Relaxed surfaces of La5AuTe4 (I4/m)

Miller indices refer to the conventional cell with roughly a = 10.2 Å, c = 6.5 Å. A slab's termination, or an adsorbate's site, needn't be the most stable one. Unless it was free, the lattice is the bulk crystal's, which may come from another functional.

A (001) slab with O added as an adsorbate (3 Au, 15 La, 1 O and 12 Te atoms), relaxed in r2SCAN+rVV10 with the first 20 atoms held:
31
Lattice="10.1239 0 0 0 10.1239 0 0 0 22.0889" pbc="T T F"
Te 7.047 0.963 6.399
Te 0.963 3.076 6.399
Te 9.161 7.047 6.399
Te 3.076 9.161 6.399
La 4.052 2.134 6.683
La 7.99 4.052 6.683
La 2.134 6.072 6.683
La 6.072 7.99 6.683
Au 5.062 5.062 6.781
La 0 0 6.871
Au 0 0 9.794
La 7.224 0.985 9.794
Te 4.121 1.976 9.794
La 0.985 2.9 9.794
Te 8.148 4.121 9.794
La 5.062 5.062 9.794
Te 1.976 6.003 9.794
La 9.139 7.224 9.794
Te 6.003 8.148 9.794
La 2.9 9.139 9.794
Au 5.331 5.331 12.743
La 10.104 10.076 12.718
La 8 4.133 12.881
La 6.181 8.193 12.869
Te 0.758 2.979 13.022
La 3.962 2.408 13.11
Te 7.045 1.12 13.219
La 2.322 5.837 13.15
Te 9.244 7.049 13.218
Te 3.098 9.161 13.175
O 3.452 4.248 14.125

A (001) slab (3 Au, 15 La and 12 Te atoms), relaxed in r2SCAN+rVV10 with the first 20 atoms held:
30
Lattice="10.1239 0 0 0 10.1239 0 0 0 22.0889" pbc="T T F"
Te 7.047 0.963 6.399
Te 0.963 3.076 6.399
Te 9.161 7.047 6.399
Te 3.076 9.161 6.399
La 4.052 2.134 6.683
La 7.99 4.052 6.683
La 2.134 6.072 6.683
La 6.072 7.99 6.683
Au 5.062 5.062 6.781
La 0 0 6.871
Au 0 0 9.794
La 7.224 0.985 9.794
Te 4.121 1.976 9.794
La 0.985 2.9 9.794
Te 8.148 4.121 9.794
La 5.062 5.062 9.794
Te 1.976 6.003 9.794
La 9.139 7.224 9.794
Te 6.003 8.148 9.794
La 2.9 9.139 9.794
La 0 10.119 12.723
Au 5.062 5.059 12.808
La 4.05 2.127 12.906
La 7.98 4.055 12.908
La 2.142 6.061 12.909
La 6.075 7.992 12.905
Te 7.047 0.964 13.188
Te 0.959 3.07 13.187
Te 9.163 7.046 13.189
Te 3.078 9.152 13.188
